Relaxed structures: LaAgAl4Ge2

One point defect at a time was put into LaAgAl4Ge2: Ge-on-Al antisite (4-fold site); Ge vacancy. The perfect cell has 32 atoms. Its lattice was held, and the atoms relaxed.

LaAgAl4Ge2 (R-3m), relaxed in r2SCAN:
{"group": "R-3m", "cell": {"a": 4.252, "c": 32.047}, "sites": [["Ag", "3b", 0, 0, 0.5], ["Al", "6c", 0, 0, 0.1913], ["Al", "6c", 0, 0, 0.419], ["Ge", "6c", 0, 0, 0.2738], ["La", "3a", 0, 0, 0]]}

A neutral Ge-on-Al antisite (4-fold site) in LaAgAl4Ge2 (R-3m), 32-atom cell, relaxed in r2SCAN:
{"group": "R3m", "cell": {"a": 8.504, "c": 32.047}, "sites": [["Ag", "3a", 0, 0, 0.9985], ["Ag", "9b", 0.1667, 0.3335, 0.3339], ["Al", "3a", 0, 0, 0.08], ["Al", "3a", 0, 0, 0.3093], ["Al", "3a", 0, 0, 0.6919], ["Al", "9b", 0.0008, 0.5004, 0.6907], ["Al", "9b", 0.0048, 0.5024, 0.3088], ["Al", "9b", 0.1668, 0.3336, 0.2529], ["Al", "9b", 0.1672, 0.3345, 0.4147], ["Ge", "3a", 0, 0, 0.227], ["Ge", "3a", 0, 0, 0.7746], ["Ge", "3a", 0, 0, 0.9158], ["Ge", "9b", 0.003, 0.5015, 0.7733], ["Ge", "9b", 0.0084, 0.5042, 0.2265], ["La", "3a", 0, 0, 0.4983], ["La", "9b", 0.0012, 0.5006, 0.5007]]}

A neutral Ge-on-Al antisite (4-fold site) in LaAgAl4Ge2 (R-3m), 32-atom cell, relaxed in PBEsol:
{"group": "R3m", "cell": {"a": 8.478, "c": 31.687}, "sites": [["Ag", "3a", 0, 0, 0.0015], ["Ag", "9b", 0.0001, 0.5001, 0.9994], ["Al", "3a", 0, 0, 0.3076], ["Al", "3a", 0, 0, 0.6912], ["Al", "3a", 0, 0, 0.9191], ["Al", "9b", 0.0002, 0.5001, 0.0815], ["Al", "9b", 0.0013, 0.5007, 0.9176], ["Al", "9b", 0.1671, 0.3342, 0.6421], ["Al", "9b", 0.169, 0.338, 0.0251], ["Ge", "3a", 0, 0, 0.085], ["Ge", "3a", 0, 0, 0.2241], ["Ge", "3a", 0, 0, 0.7741], ["Ge", "9b", 0.1681, 0.3362, 0.5588], ["Ge", "9b", 0.1704, 0.3408, 0.1081], ["La", "3a", 0, 0, 0.5017], ["La", "9b", 0.167, 0.334, 0.8326]]}

A neutral Ge vacancy in LaAgAl4Ge2 (R-3m), 32-atom cell, relaxed in r2SCAN:
{"group": "R3m", "cell": {"a": 8.504, "c": 32.047}, "sites": [["Ag", "3a", 0, 0, 0.4985], ["Ag", "9b", 0.1716, 0.3432, 0.8342], ["Al", "3a", 0, 0, 0.2099], ["Al", "3a", 0, 0, 0.4172], ["Al", "3a", 0, 0, 0.5798], ["Al", "3a", 0, 0, 0.8105], ["Al", "9b", 0.1671, 0.3342, 0.5246], ["Al", "9b", 0.1672, 0.3343, 0.1402], ["Al", "9b", 0.1693, 0.3385, 0.752], ["Al", "9b", 0.1714, 0.3428, 0.9168], ["Ge", "3a", 0, 0, 0.7274], ["Ge", "9b", 0.0004, 0.5002, 0.7241], ["Ge", "9b", 0.0018, 0.5009, 0.272], ["La", "3a", 0, 0, 0.9979], ["La", "9b", 0.1673, 0.3346, 0.3307]]}

A neutral Ge vacancy in LaAgAl4Ge2 (R-3m), 32-atom cell, relaxed in PBEsol:
{"group": "R3m", "cell": {"a": 8.478, "c": 31.687}, "sites": [["Ag", "3a", 0, 0, 0.0011], ["Ag", "9b", 0.0084, 0.5042, 0.9992], ["Al", "3a", 0, 0, 0.0835], ["Al", "3a", 0, 0, 0.294], ["Al", "3a", 0, 0, 0.6903], ["Al", "3a", 0, 0, 0.9186], ["Al", "9b", 0.0003, 0.5002, 0.6933], ["Al", "9b", 0.0017, 0.5008, 0.308], ["Al", "9b", 0.0047, 0.5024, 0.0823], ["Al", "9b", 0.0165, 0.5083, 0.9151], ["Ge", "3a", 0, 0, 0.7741], ["Ge", "9b", 0.1669, 0.3337, 0.1101], ["Ge", "9b", 0.1669, 0.3339, 0.5602], ["La", "3a", 0, 0, 0.5021], ["La", "9b", 0.0013, 0.5007, 0.5022]]}
